Relaxed structures from a DFT study of an As dangling bond (backed by one As, one Ga and one In) near the interface of Al2O3 on As-terminated In0.5Ga0.5As(001)

They can include metastable forms and reference structures, such as a clean host or a free molecule. Learned potentials proposed many of the starting structures, and made any amorphous part.

A reaction's end (Al58As56FGa24H5In24O81), relaxed in r2SCAN:
249
Lattice="11.849 0 0 0 11.7451 0 -0.5169 -0.4714 31.2563" pbc="T T T"
As 0.926 0.739 0.218
As 7.945 2.075 0.244
As 4.133 4.706 0.203
As 8.112 7.738 0.255
As 10.64 4.829 0.397
H 5.241 5.729 0.405
As 0.663 6.496 0.495
As 3.463 9.354 0.637
As 9.594 9.699 0.642
In 11.796 2.753 1.563
In 5.785 8.717 1.559
Ga 2.641 11.469 1.603
Ga 8.516 0.003 1.748
In 5.714 2.938 1.686
Ga 2.616 5.709 1.901
Ga 8.998 5.935 1.856
In 11.685 8.606 1.885
As 4.096 1.302 3.013
As 10.076 1.385 3.111
As 7.379 4.416 3.111
As 4.175 7.187 3.182
As 7.244 10.172 3.21
As 1.409 4.112 3.298
As 1.385 10.132 3.302
As 10.126 7.282 3.513
Ga 8.68 2.829 4.575
In 5.644 11.662 4.641
Ga 2.838 2.72 4.676
In 5.704 5.714 4.692
Ga 2.796 8.637 4.673
In 11.577 11.616 4.67
In 11.709 5.64 4.777
Ga 8.641 8.748 4.766
As 1.41 1.292 6.127
As 7.311 1.361 6.077
As 4.113 10.149 6.142
As 4.157 4.2 6.164
As 10.01 4.227 6.158
As 1.442 7.184 6.165
As 7.272 7.227 6.161
As 10.025 10.179 6.202
Ga 8.654 -0.089 7.598
In 5.752 2.767 7.647
In 11.661 2.773 7.597
Ga 2.78 5.699 7.597
Ga 8.657 5.749 7.598
In 5.701 8.698 7.645
In 11.651 8.654 7.615
Ga 2.745 11.582 7.623
As 4.126 1.299 9.095
As 10.043 1.329 9.064
As 1.392 4.269 9.062
As 7.312 4.291 9.094
As 4.112 7.173 9.066
As 10.023 7.202 9.081
As 1.389 10.125 9.098
As 7.314 10.183 9.082
In 11.632 -0.136 10.547
Ga 2.76 2.803 10.519
Ga 8.705 2.818 10.513
In 11.604 5.701 10.538
Ga 2.744 8.612 10.535
Ga 8.667 8.705 10.547
In 5.734 -0.136 10.603
In 5.681 5.731 10.574
As 1.363 1.39 11.979
As 7.345 1.409 12.011
As 10.056 4.205 12.04
As 1.342 7.163 11.999
As 7.282 7.223 12.001
As 4.153 10.045 11.981
As 10.047 10.161 12.033
As 4.102 4.233 12.05
Ga 2.768 -0.153 13.28
Ga 8.632 5.701 13.394
Ga 8.736 -0.017 13.468
Ga 2.648 5.659 13.475
In -0.224 8.645 13.492
In -0.183 2.797 13.6
In 5.776 2.842 13.555
In 5.714 8.628 13.584
As 4.104 1.251 14.778
As 1.374 10.275 14.78
As 3.976 7.101 14.926
As 9.94 7.13 14.858
As 7.378 10.267 14.863
As 10.1 1.347 15.13
As 1.37 4.249 15.148
As 7.293 4.423 15.056
Ga 2.798 8.877 16.198
In 5.627 -0.169 16.341
Ga 8.74 8.774 16.28
Ga 2.764 2.517 16.424
Ga 8.679 2.932 16.459
In 11.505 5.796 16.482
In -0.125 -0.218 16.609
In 5.475 5.703 16.592
As 0.684 8.018 17.475
As 6.569 7.963 17.494
H 8.43 0.313 17.72
As 2.098 0.565 17.78
As 7.323 1.35 17.775
As 4.567 3.475 17.759
As 4.647 9.603 17.805
As 10.57 9.483 17.879
As 9.987 4.507 18.246
H 3.6 7.789 18.604
F 3.357 6.87 18.715
H 0.966 7.752 18.936
Al 3.032 3.958 19.452
O 9.619 -0.221 19.74
O 1.429 4.671 19.753
O 6.883 5.906 19.82
Al -0.149 3.765 19.861
Al 6.923 7.855 19.898
O 0.01 1.977 19.968
Al 8.639 5.718 19.97
Al 1.579 1.064 20.081
Al 7.482 1.75 20.206
O 6.946 9.634 20.172
O 4.555 0.359 20.311
O 8.78 7.497 20.395
Al 10.416 1.068 20.502
O 9.147 2.35 20.522
Al 8.355 10.674 20.508
O 2.754 2.49 20.648
O 3.851 5.096 20.638
O 6.112 2.8 20.71
Al 5.664 10.846 20.664
Al 4.511 1.972 20.763
Al 5.484 5.752 20.882
O 7.161 0.174 20.98
Al 2.161 5.857 21.029
O 5.464 7.526 21.084
O 1.154 -0.112 21.283
O 2.659 7.528 21.435
O 11.155 3.887 21.585
O 8.752 4.973 21.601
O 0.402 6.412 21.584
Al 9.864 8.251 21.654
O -0.288 8.906 21.845
O 9.146 9.877 21.874
Al 9.35 3.34 22.016
Al 4.166 8.326 22.027
O 4.757 10.046 22.028
O 10.514 0.752 22.279
O 6.26 5.143 22.41
Al 1.099 7.863 22.394
Al 0.668 10.414 22.375
O 4.425 2.658 22.501
Al 6.19 3.342 22.461
O 1.987 4.78 22.502
O 7.809 2.565 22.645
Al 0.194 5.016 22.619
Al 2.725 3.218 22.734
Al 7.938 5.912 22.921
O 9.307 7.172 22.985
O 1.948 9.411 23.044
Al 9.75 10.86 23.215
Al 11.428 1.856 23.338
O 1.259 2.425 23.305
Al 4.808 10.985 23.592
O 5.905 0.753 23.746
O 10.116 3.011 23.673
O 4.125 7.728 23.73
O 11.424 10.742 23.821
O 8.488 0.032 24.01
Al 7.487 1.489 24.012
O 3.548 0.521 24.119
O 1.249 7.302 24.093
O 7.111 7.079 24.223
O 6.128 3.159 24.311
O -0.395 5.183 24.311
Al 4.647 1.95 24.429
O 8.327 4.865 24.385
O 6.152 10.016 24.377
O 9.075 9.449 24.526
O 3.238 3.31 24.612
Al 8.83 7.728 24.62
Al 2.598 8.572 24.568
Al 5.419 7.194 24.792
Al 9.973 4.305 24.899
O 3.784 9.975 24.857
O -0.022 1.412 25.019
Al 7.734 10.458 24.964
Al 6.697 4.628 25.109
Al 1.541 2.401 25.205
O 5.139 5.488 25.27
Al 0.839 6.073 25.32
Al -0.118 -0.278 25.401
Al 3.033 -0.29 25.674
O 7.911 1.668 25.807
Al 3.624 4.622 25.806
O 2.502 5.909 25.939
O 1.369 10.745 25.937
O 9.586 6.971 25.957
Al 5.337 9.856 25.998
O 0.995 3.704 26.229
O 2.469 1.311 26.281
O 4.953 1.975 26.258
O 5.35 8.098 26.323
O 2.253 8.442 26.326
O 9.875 3.46 26.446
O 10.328 0.037 26.483
Al 9.542 1.669 26.598
O 7.128 10.267 26.601
Al 6.568 2.326 26.766
O 6.835 4.09 26.755
O 0.317 6.703 26.903
O 4.429 11.119 26.883
Al 10.609 7.544 27.238
O 11.161 9.246 27.264
Al 1.153 9.556 27.343
O 3.526 3.859 27.448
Al 3.514 2.039 27.534
Al 2.165 6.983 27.476
Al 1.118 3.663 27.971
Al 10.637 10.819 27.991
Al 5.225 7.621 28.055
Al 9.707 3.709 28.302
Al 6.771 4.844 28.349
O 3.853 6.529 28.252
Al 7.703 10.021 28.266
O 9.393 1.933 28.37
O 6.911 2.021 28.432
O 6.606 6.579 28.424
O 8.413 8.466 28.376
O 0.478 11.128 28.373
O 1.862 2.135 28.612
Al 4.762 11.22 28.65
O 11.368 4.106 28.679
O 1.699 5.296 28.698
O 1.784 8.443 28.663
O 9.063 11.115 28.726
O 8.48 4.913 28.759
O 10.357 6.758 28.831
O 4.715 9.16 28.787
O 4.464 1.341 28.901
Al 3.633 4.892 28.976
O 6.557 11.173 29.018
Al 8.454 6.859 29.095
Al 8.014 0.808 29.212
O 5.437 4.099 29.218
O 2.985 11.04 29.185
Al 1.561 0.462 29.347
Al -0.069 5.734 29.344
Al 3.069 9.276 29.587
Al 5.68 2.355 29.705
H 9.506 9.432 30.471

A reaction's end (Al58As56FGa24H5In24O81), relaxed in r2SCAN:
249
Lattice="11.849 0 0 0 11.7451 0 -0.5169 -0.4714 31.2563" pbc="T T T"
As 0.93 0.755 0.227
As 7.944 2.09 0.243
As 4.135 4.715 0.206
As 8.113 7.742 0.258
As 10.641 4.838 0.392
H 5.241 5.739 0.408
As 0.662 6.503 0.479
As 3.465 9.367 0.647
As 9.594 9.706 0.641
In 11.796 2.767 1.563
In 5.791 8.724 1.552
Ga 2.646 11.482 1.606
Ga 8.517 0.013 1.74
In 5.716 2.948 1.679
Ga 2.612 5.72 1.894
Ga 9.001 5.942 1.855
In 11.69 8.611 1.873
As 4.101 1.313 3.014
As 10.076 1.394 3.108
As 7.38 4.422 3.111
As 4.174 7.196 3.177
As 7.247 10.18 3.208
As 1.409 4.123 3.298
As 1.385 10.139 3.298
As 10.131 7.291 3.508
Ga 8.679 2.835 4.571
In 5.647 11.667 4.636
Ga 2.839 2.728 4.671
In 5.702 5.721 4.685
Ga 2.796 8.643 4.667
In 11.577 11.623 4.661
In 11.707 5.648 4.773
Ga 8.642 8.753 4.759
As 1.412 1.296 6.123
As 7.312 1.365 6.076
As 4.114 10.155 6.138
As 4.158 4.205 6.16
As 10.01 4.231 6.156
As 1.442 7.189 6.162
As 7.274 7.229 6.157
As 10.029 10.182 6.195
Ga 8.658 -0.089 7.588
In 5.751 2.771 7.64
In 11.662 2.777 7.59
Ga 2.778 5.699 7.589
Ga 8.655 5.75 7.594
In 5.7 8.7 7.637
In 11.65 8.658 7.608
Ga 2.748 11.587 7.617
As 4.128 1.304 9.096
As 10.046 1.327 9.057
As 1.392 4.27 9.061
As 7.311 4.289 9.094
As 4.109 7.172 9.057
As 10.023 7.202 9.076
As 1.391 10.127 9.092
As 7.321 10.181 9.071
In 11.64 -0.131 10.538
Ga 2.76 2.806 10.519
Ga 8.705 2.809 10.503
In 11.603 5.703 10.532
Ga 2.742 8.609 10.524
Ga 8.662 8.699 10.54
In 5.749 -0.131 10.586
In 5.672 5.729 10.565
As 1.368 1.387 11.983
As 7.353 1.403 12.015
As 10.051 4.199 12.027
As 1.336 7.168 12.002
As 7.272 7.217 11.995
As 4.17 10.04 11.951
As 10.056 10.156 12.019
As 4.096 4.238 12.054
Ga 2.796 -0.168 13.255
Ga 8.609 5.676 13.375
Ga 8.756 -0.035 13.458
In 5.77 2.836 13.547
Ga 2.637 5.665 13.479
In 11.615 8.648 13.497
In -0.184 2.807 13.593
In 5.701 8.625 13.576
As 4.119 1.23 14.764
As 9.935 7.078 14.836
As 1.405 10.272 14.765
As 3.956 7.112 14.939
As 7.37 10.278 14.858
As 10.084 1.366 15.131
As 7.273 4.416 15.052
As 1.363 4.252 15.158
Ga 8.553 8.618 16.218
Ga 2.865 8.919 16.256
In 5.619 -0.183 16.367
Ga 2.795 2.525 16.397
Ga 8.649 2.94 16.483
In 11.477 5.753 16.532
In 0.013 -0.047 16.555
In 5.432 5.674 16.581
As 0.612 8.082 17.305
As 6.507 7.926 17.53
As 10.667 9.487 17.507
H 8.443 0.314 17.749
As 4.565 3.465 17.747
As 2.183 0.577 17.819
As 7.321 1.337 17.79
As 4.655 9.614 17.838
As 9.947 4.458 18.247
F 2.135 6.81 19.185
Al 3 3.937 19.445
O 1.354 4.482 19.709
H 2.085 9.124 19.737
O 9.669 11.382 19.741
Al -0.19 3.657 19.845
O 6.889 5.915 19.832
O -0.02 1.879 19.944
Al 6.926 7.836 19.935
H 2.002 9.856 19.851
Al 8.643 5.713 19.975
Al 1.586 1.054 20.126
Al 7.462 1.731 20.231
O 6.945 9.61 20.18
O 4.573 0.34 20.317
O 8.815 7.494 20.38
Al 10.403 0.973 20.502
O 9.149 2.277 20.51
O 3.85 5.127 20.515
Al 8.359 10.628 20.539
O 2.77 2.46 20.653
O 6.093 2.785 20.706
Al 2.079 6.026 20.733
Al 5.667 10.82 20.689
Al 4.505 1.945 20.798
Al 5.458 5.75 20.87
O 7.177 0.145 20.986
O 5.474 7.52 21.109
O 1.181 -0.094 21.358
O 0.328 6.459 21.532
O 11.137 3.843 21.566
O 8.748 4.946 21.59
O 2.675 7.515 21.582
Al 9.899 8.217 21.677
O -0.284 8.918 21.887
O 9.134 9.831 21.908
Al 9.351 3.305 21.997
Al 4.173 8.304 22.074
O 4.76 10.034 22.051
O 10.518 0.705 22.279
O 1.988 4.831 22.347
O 6.253 5.139 22.396
Al 1.105 7.838 22.439
Al 0.673 10.407 22.424
O 4.416 2.679 22.507
Al 6.184 3.345 22.457
Al 0.223 5.023 22.533
O 7.794 2.542 22.613
Al 2.712 3.296 22.682
Al 7.937 5.889 22.917
O 9.293 7.15 22.99
O 1.927 9.411 23.12
Al 9.748 10.822 23.244
Al 11.444 1.847 23.304
O 1.259 2.481 23.276
Al 4.797 10.984 23.607
O 5.893 0.76 23.733
O 10.095 2.958 23.655
O 4.149 7.743 23.788
O 11.416 10.734 23.861
O 8.479 0.015 24.01
Al 7.484 1.478 23.999
O 3.54 0.529 24.12
O 1.242 7.265 24.131
O 7.114 7.048 24.249
O 6.136 3.164 24.305
O -0.382 5.144 24.252
Al 4.632 1.968 24.41
O 8.34 4.841 24.368
O 6.144 10.021 24.393
O 3.232 3.351 24.594
Al 8.825 7.708 24.628
Al 2.597 8.554 24.595
O 9.062 9.433 24.55
Al 5.432 7.195 24.833
Al 9.992 4.273 24.855
O 3.778 9.987 24.884
O 0.012 1.424 24.99
Al 7.726 10.453 24.979
Al 6.713 4.632 25.108
Al 1.551 2.443 25.168
O 5.157 5.487 25.297
Al 0.851 5.987 25.328
Al -0.103 -0.252 25.412
Al 3.026 -0.27 25.68
O 7.903 1.664 25.798
Al 3.64 4.631 25.811
O 2.53 5.926 25.956
O 9.585 6.961 25.966
Al 5.323 9.87 26.014
O 1.371 10.773 25.977
O 4.942 1.999 26.246
O 0.999 3.766 26.194
O 2.464 1.35 26.261
O 2.248 8.458 26.35
O 9.886 3.455 26.422
O 5.362 8.113 26.354
O 10.34 0.061 26.486
Al 9.529 1.674 26.592
O 7.116 10.291 26.616
Al 6.562 2.33 26.752
O 6.854 4.089 26.754
O 0.325 6.671 26.908
O 4.422 11.146 26.898
Al 10.632 7.535 27.221
O 11.157 9.245 27.263
Al 1.148 9.568 27.359
Al 3.509 2.047 27.526
O 3.515 3.865 27.454
Al 2.168 6.993 27.475
Al 1.123 3.68 27.949
Al 10.625 10.819 27.986
Al 5.228 7.633 28.08
Al 9.708 3.724 28.273
Al 6.774 4.846 28.346
O 3.853 6.543 28.274
Al 7.683 10.039 28.28
O 6.894 2.019 28.42
O 9.377 1.953 28.361
O 6.605 6.579 28.434
O 8.378 8.484 28.403
O 0.457 11.126 28.398
O 1.84 2.14 28.595
O 11.368 4.122 28.654
O 1.705 5.296 28.705
O 1.771 8.445 28.681
O 9.053 11.132 28.72
Al 4.749 11.233 28.663
O 8.485 4.922 28.753
O 10.354 6.776 28.825
O 4.706 9.174 28.804
O 4.445 1.354 28.906
Al 3.63 4.901 28.978
O 6.543 11.189 29.04
Al 8.452 6.868 29.085
Al 8.008 0.825 29.205
O 5.436 4.105 29.215
O 2.969 11.048 29.192
Al 1.546 0.473 29.345
Al -0.066 5.75 29.318
Al 3.057 9.283 29.594
Al 5.672 2.363 29.696
H 9.496 9.438 30.467

A reaction's end (Al58As56FGa24H5In24O81), relaxed in r2SCAN:
249
Lattice="11.849 0 0 0 11.7451 0 -0.5169 -0.4714 31.2563" pbc="T T T"
As 0.93 0.731 0.224
As 7.947 2.073 0.243
As 4.135 4.704 0.203
As 8.119 7.736 0.259
As 10.647 4.827 0.405
H 5.242 5.727 0.404
As 0.67 6.493 0.503
As 3.469 9.346 0.634
As 9.604 9.696 0.642
In 11.803 2.747 1.566
In 5.793 8.713 1.556
Ga 2.649 11.459 1.604
Ga 8.523 -0.001 1.746
In 5.721 2.933 1.684
Ga 2.624 5.703 1.906
Ga 9.004 5.931 1.862
In 11.692 8.602 1.89
As 4.107 1.294 3.012
As 10.086 1.377 3.112
As 7.387 4.408 3.114
As 4.188 7.18 3.182
As 7.256 10.164 3.211
As 1.42 4.102 3.3
As 1.398 10.124 3.306
As 10.136 7.275 3.518
Ga 8.691 2.821 4.576
In 5.658 11.654 4.64
Ga 2.851 2.71 4.677
In 5.716 5.707 4.695
Ga 2.811 8.628 4.674
In 11.589 11.609 4.671
In 11.72 5.631 4.776
Ga 8.653 8.741 4.771
As 1.426 1.279 6.13
As 7.327 1.349 6.078
As 4.132 10.137 6.142
As 4.173 4.188 6.165
As 10.025 4.214 6.159
As 1.459 7.17 6.163
As 7.289 7.214 6.166
As 10.044 10.167 6.205
Ga 8.673 -0.1 7.599
In 5.769 2.755 7.646
In 11.678 2.762 7.598
Ga 2.795 5.684 7.598
Ga 8.676 5.735 7.601
In 11.672 8.639 7.613
In 5.72 8.688 7.649
Ga 2.766 11.567 7.623
As 4.15 1.281 9.097
As 10.062 1.315 9.068
As 1.413 4.251 9.067
As 7.333 4.273 9.097
As 4.13 7.157 9.065
As 10.049 7.184 9.081
As 1.416 10.104 9.098
As 7.34 10.169 9.084
In 11.656 -0.158 10.538
Ga 2.782 2.781 10.519
Ga 8.724 2.801 10.52
In 11.627 5.684 10.544
Ga 2.773 8.596 10.542
Ga 8.698 8.69 10.545
In 5.763 -0.149 10.605
In 5.697 5.713 10.57
As 1.391 1.354 11.974
As 7.373 1.387 12.026
As 4.127 4.21 12.048
As 10.078 4.186 12.047
As 1.367 7.147 12.005
As 7.304 7.208 11.986
As 4.191 10.028 11.986
As 10.079 10.144 12.036
Ga 2.803 -0.175 13.288
Ga 8.643 5.689 13.383
Ga 8.774 -0.039 13.481
Ga 2.678 5.639 13.47
In -0.184 8.642 13.502
In -0.163 2.749 13.586
In 5.792 2.817 13.561
In 5.771 8.624 13.587
As 4.135 1.221 14.793
As 9.953 7.123 14.842
As 1.447 10.232 14.802
As 4.033 7.08 14.903
As 7.43 10.256 14.896
As 7.326 4.396 15.048
As 1.398 4.198 15.117
As 10.138 1.312 15.153
Ga 2.88 8.821 16.228
Ga 8.756 8.721 16.317
In 5.627 -0.228 16.367
Ga 2.78 2.486 16.428
In 11.491 5.707 16.403
Ga 8.704 2.91 16.469
In -0.047 -0.25 16.61
In 5.527 5.695 16.568
As 0.792 7.856 17.371
As 6.579 7.952 17.516
H 8.416 0.318 17.757
As 2.13 0.563 17.839
As 7.308 1.357 17.766
As 4.557 3.506 17.752
As 4.656 9.578 17.848
As 10.724 9.387 17.875
As 9.973 4.518 18.235
H 1.119 7.468 18.797
Al 3.012 3.981 19.433
H 0.513 9.629 19.479
O 9.65 -0.258 19.729
O 1.408 4.69 19.74
Al -0.169 3.78 19.847
O 6.879 5.915 19.827
O -0.019 1.991 19.941
Al 6.92 7.866 19.914
F 1.349 9.668 19.937
Al 8.633 5.73 19.975
Al 1.564 1.111 20.135
Al 7.454 1.776 20.189
O 6.942 9.646 20.163
O 4.541 0.384 20.318
O 8.771 7.508 20.407
Al 10.391 1.075 20.484
O 9.124 2.356 20.503
O 3.828 5.19 20.544
Al 8.346 10.689 20.5
O 2.749 2.536 20.643
Al 5.646 10.855 20.639
O 6.095 2.826 20.71
Al 4.496 1.995 20.768
O 7.151 0.192 20.947
Al 5.477 5.773 20.88
Al 2.136 5.87 21.034
O 5.464 7.542 21.091
O 2.65 7.528 21.421
O 1.124 0.099 21.479
O 11.147 3.897 21.571
O 8.742 4.972 21.599
O 0.389 6.417 21.589
Al 9.83 8.265 21.686
O -0.336 8.92 21.891
O 9.106 9.89 21.881
Al 9.345 3.335 22.012
Al 4.145 8.345 22.012
O 4.749 10.062 22.016
O 10.449 0.766 22.267
O 6.241 5.152 22.408
Al 1.083 7.886 22.372
Al 0.673 10.443 22.362
O 4.413 2.686 22.501
Al 6.183 3.351 22.467
O 2 4.803 22.495
O 7.801 2.571 22.644
Al 0.194 5.009 22.62
Al 2.72 3.242 22.765
Al 7.929 5.906 22.924
O 9.277 7.171 22.997
O 1.95 9.427 23.013
Al 9.738 10.884 23.201
Al 11.435 1.835 23.31
O 1.233 2.495 23.32
Al 4.799 11.002 23.581
O 5.896 0.771 23.736
O 10.126 3.009 23.661
O 4.11 7.742 23.719
O 11.407 10.757 23.81
O 8.475 0.035 24.02
Al 7.482 1.495 24.014
O 3.541 0.539 24.119
O 1.236 7.334 24.08
O 7.09 7.056 24.246
O 6.121 3.175 24.315
O -0.397 5.195 24.309
Al 4.643 1.963 24.437
O 8.326 4.858 24.382
O 6.139 10.031 24.372
O 9.058 9.442 24.531
O 3.232 3.318 24.622
Al 8.808 7.723 24.637
Al 2.585 8.592 24.554
Al 5.392 7.197 24.789
O 3.771 9.99 24.846
Al 9.976 4.297 24.891
O -0.018 1.4 24.996
Al 7.724 10.456 24.963
Al 6.688 4.652 25.11
Al 1.52 2.405 25.211
O 5.116 5.494 25.274
Al 0.82 6.117 25.308
Al -0.13 -0.282 25.393
Al 3.022 -0.279 25.67
O 7.901 1.679 25.808
Al 3.605 4.63 25.813
O 2.475 5.911 25.933
O 1.36 10.747 25.929
O 9.572 6.971 25.971
Al 5.323 9.864 25.991
O 0.975 3.69 26.248
O 2.459 1.317 26.284
O 4.946 1.983 26.262
O 5.331 8.106 26.317
O 2.248 8.448 26.316
O 9.87 3.462 26.443
O 10.325 0.048 26.483
Al 9.532 1.674 26.598
O 7.115 10.263 26.599
Al 6.561 2.343 26.765
O 6.827 4.106 26.755
O 0.305 6.724 26.899
O 4.417 11.124 26.88
Al 10.595 7.556 27.247
O 11.153 9.256 27.264
Al 1.147 9.562 27.337
Al 3.504 2.045 27.537
O 3.515 3.865 27.453
Al 2.152 6.99 27.47
Al 1.106 3.662 27.982
Al 5.214 7.627 28.048
Al 10.634 10.83 27.99
O 3.842 6.533 28.244
Al 9.699 3.715 28.297
Al 7.699 10.024 28.262
O 9.383 1.939 28.369
O 6.904 2.031 28.431
Al 6.764 4.856 28.35
O 6.598 6.591 28.425
O 8.417 8.47 28.376
O 0.476 11.135 28.372
O 1.858 2.138 28.624
Al 4.757 11.226 28.646
O 11.356 4.109 28.689
O 1.687 5.301 28.701
O 1.78 8.451 28.658
O 9.057 11.121 28.722
O 8.473 4.92 28.76
O 10.354 6.764 28.841
O 4.711 9.165 28.784
O 4.459 1.346 28.901
Al 3.622 4.899 28.976
O 6.553 11.179 29.014
Al 8.451 6.864 29.097
Al 8.006 0.813 29.206
O 5.43 4.107 29.218
O 2.983 11.044 29.19
Al 1.559 0.464 29.351
Al -0.077 5.736 29.354
Al 3.066 9.28 29.584
Al 5.673 2.363 29.703
H 9.516 9.426 30.47

A reaction's end (Al58As56FGa24H5In24O81), relaxed in r2SCAN:
249
Lattice="11.849 0 0 0 11.7451 0 -0.5169 -0.4714 31.2563" pbc="T T T"
As 0.933 0.729 0.215
As 7.946 2.064 0.237
As 4.136 4.695 0.198
As 8.118 7.73 0.249
As 10.645 4.818 0.393
H 5.244 5.717 0.4
As 0.667 6.486 0.491
As 3.47 9.343 0.629
As 9.601 9.69 0.636
In 11.801 2.742 1.561
In 5.791 8.707 1.556
Ga 2.647 11.456 1.6
Ga 8.522 -0.008 1.744
In 5.72 2.925 1.683
Ga 2.621 5.697 1.899
Ga 9.003 5.925 1.851
In 11.69 8.595 1.883
As 4.103 1.289 3.011
As 10.083 1.372 3.109
As 7.385 4.404 3.109
As 4.182 7.175 3.179
As 7.253 10.159 3.208
As 1.415 4.099 3.295
As 1.393 10.119 3.3
As 10.132 7.269 3.51
Ga 8.687 2.816 4.575
In 5.653 11.649 4.64
Ga 2.845 2.707 4.675
In 5.711 5.702 4.692
Ga 2.805 8.623 4.673
In 11.584 11.603 4.67
In 11.715 5.627 4.774
Ga 8.649 8.735 4.767
As 1.419 1.277 6.128
As 7.32 1.346 6.077
As 4.124 10.134 6.141
As 4.166 4.184 6.163
As 10.019 4.212 6.158
As 1.451 7.167 6.164
As 7.282 7.212 6.162
As 10.035 10.163 6.203
Ga 8.664 -0.104 7.6
In 5.76 2.751 7.648
In 11.67 2.759 7.599
Ga 2.788 5.681 7.599
Ga 8.668 5.734 7.601
In 11.662 8.636 7.616
In 5.713 8.684 7.648
Ga 2.757 11.566 7.624
As 4.139 1.281 9.099
As 10.053 1.313 9.066
As 1.404 4.248 9.069
As 7.323 4.273 9.095
As 4.121 7.157 9.065
As 10.037 7.183 9.084
As 1.404 10.106 9.098
As 7.327 10.168 9.087
In 11.645 -0.157 10.543
Ga 2.771 2.779 10.528
Ga 8.714 2.799 10.517
In 11.618 5.683 10.546
Ga 2.76 8.597 10.541
In 5.746 -0.154 10.611
In 5.688 5.713 10.572
Ga 8.685 8.69 10.551
As 1.378 1.353 11.986
As 7.359 1.389 12.021
As 10.067 4.182 12.044
As 1.356 7.149 12.005
As 7.288 7.208 11.993
As 4.168 10.027 11.993
As 10.069 10.144 12.039
As 4.114 4.215 12.053
Ga 2.78 -0.183 13.307
Ga 8.638 5.689 13.381
Ga 8.756 -0.037 13.478
Ga 2.664 5.646 13.478
In -0.195 8.639 13.507
In -0.175 2.756 13.596
In 5.78 2.817 13.559
In 5.743 8.619 13.595
As 4.118 1.226 14.794
As 9.941 7.124 14.841
As 1.42 10.227 14.831
As 4.001 7.088 14.931
As 7.407 10.254 14.883
As 7.312 4.399 15.045
As 1.381 4.217 15.128
As 10.126 1.31 15.151
Ga 2.848 8.827 16.278
Ga 8.778 8.761 16.304
In 5.615 -0.226 16.361
Ga 2.762 2.497 16.425
In 11.495 5.752 16.425
Ga 8.694 2.909 16.454
In 5.521 5.701 16.573
In -0.088 11.485 16.643
As 0.728 7.915 17.458
As 6.585 7.957 17.501
H 8.408 0.312 17.731
As 2.117 0.569 17.821
As 7.304 1.353 17.752
As 4.554 3.498 17.753
As 10.637 9.419 17.924
As 4.67 9.578 17.863
As 9.974 4.513 18.225
H 1.001 7.502 18.89
Al 3.008 3.974 19.427
O 9.619 -0.233 19.72
O 1.406 4.688 19.74
Al -0.174 3.774 19.838
O 6.882 5.903 19.813
O -0.014 1.988 19.94
Al 6.928 7.855 19.895
Al 8.637 5.716 19.963
F 1.948 9.617 20.009
Al 1.566 1.097 20.115
Al 7.463 1.762 20.173
O 6.944 9.631 20.166
O 4.525 0.378 20.315
H 2.251 8.755 20.269
O 8.773 7.493 20.395
Al 10.395 1.073 20.479
O 9.129 2.356 20.499
O 3.824 5.197 20.538
Al 8.339 10.684 20.494
Al 5.632 10.842 20.606
Al 4.505 1.995 20.746
O 2.747 2.537 20.657
O 6.107 2.82 20.697
O 7.135 0.183 20.933
Al 5.485 5.757 20.867
Al 2.134 5.858 21.027
O 5.469 7.526 21.084
O 1.115 0.057 21.431
O 2.644 7.564 21.362
O 11.151 3.892 21.567
O 8.745 4.966 21.593
O 0.408 6.404 21.604
Al 9.842 8.263 21.654
O -0.309 8.907 21.852
O 9.126 9.888 21.864
Al 9.346 3.331 22.006
Al 4.182 8.336 22.022
O 4.751 10.052 22.006
O 10.457 0.763 22.262
Al 0.679 10.424 22.345
O 6.246 5.143 22.398
Al 1.059 7.865 22.418
O 4.427 2.675 22.489
Al 6.192 3.342 22.455
O 2.022 4.801 22.493
O 7.807 2.561 22.64
Al 0.21 4.983 22.624
Al 2.73 3.225 22.73
Al 7.936 5.907 22.912
O 9.296 7.171 22.979
O 1.937 9.398 23.031
Al 9.745 10.884 23.188
Al 11.436 1.836 23.304
O 1.233 2.5 23.299
Al 4.806 10.994 23.569
O 5.901 0.758 23.738
O 10.126 3.003 23.657
O 4.111 7.717 23.709
O 11.416 10.745 23.795
O 8.478 0.028 24.007
Al 7.484 1.488 24.008
O 3.542 0.528 24.105
O 1.249 7.297 24.099
O 7.103 7.064 24.222
O 6.128 3.161 24.306
O -0.39 5.176 24.306
Al 4.646 1.954 24.425
O 8.33 4.858 24.374
O 6.143 10.014 24.357
O 9.069 9.44 24.519
O 3.239 3.309 24.606
Al 8.826 7.721 24.618
Al 2.592 8.577 24.564
Al 5.408 7.187 24.78
O 3.777 9.977 24.834
Al 9.976 4.291 24.885
Al 7.728 10.446 24.947
O 0 1.394 24.982
Al 6.698 4.632 25.103
Al 1.533 2.407 25.194
O 5.134 5.484 25.263
Al 0.837 6.06 25.325
Al -0.12 -0.288 25.378
Al 3.027 -0.287 25.658
O 7.906 1.667 25.803
Al 3.623 4.618 25.803
O 2.503 5.906 25.937
O 1.367 10.738 25.921
O 9.588 6.965 25.951
Al 5.33 9.855 25.979
O 0.99 3.707 26.225
O 2.464 1.314 26.269
O 4.95 1.975 26.252
O 5.336 8.096 26.307
O 2.258 8.442 26.322
O 9.876 3.452 26.436
O 10.337 0.044 26.469
Al 9.534 1.665 26.594
O 7.119 10.257 26.584
O 6.833 4.091 26.749
Al 6.565 2.329 26.761
O 0.318 6.702 26.902
O 4.422 11.116 26.867
Al 10.607 7.544 27.233
O 11.161 9.246 27.252
Al 1.154 9.557 27.337
O 3.523 3.855 27.445
Al 3.51 2.035 27.527
Al 2.164 6.983 27.473
Al 1.117 3.661 27.967
Al 5.222 7.62 28.042
Al 10.639 10.82 27.976
O 3.852 6.527 28.247
Al 7.702 10.017 28.248
Al 9.706 3.707 28.293
Al 6.77 4.845 28.343
O 9.389 1.931 28.364
O 6.908 2.021 28.426
O 6.605 6.581 28.412
O 8.416 8.463 28.363
O 0.48 11.126 28.363
O 1.859 2.131 28.606
Al 4.76 11.216 28.635
O 11.366 4.105 28.671
O 1.699 5.292 28.695
O 1.783 8.443 28.658
O 9.061 11.114 28.705
O 8.479 4.912 28.751
O 10.357 6.758 28.827
O 4.715 9.159 28.774
O 4.462 1.337 28.891
Al 3.632 4.889 28.972
O 6.557 11.17 29.001
Al 8.455 6.858 29.086
Al 8.01 0.803 29.202
O 5.436 4.098 29.211
O 2.985 11.036 29.176
Al 1.561 0.458 29.341
Al -0.07 5.732 29.34
Al 3.07 9.273 29.58
Al 5.676 2.353 29.699
H 9.511 9.425 30.464
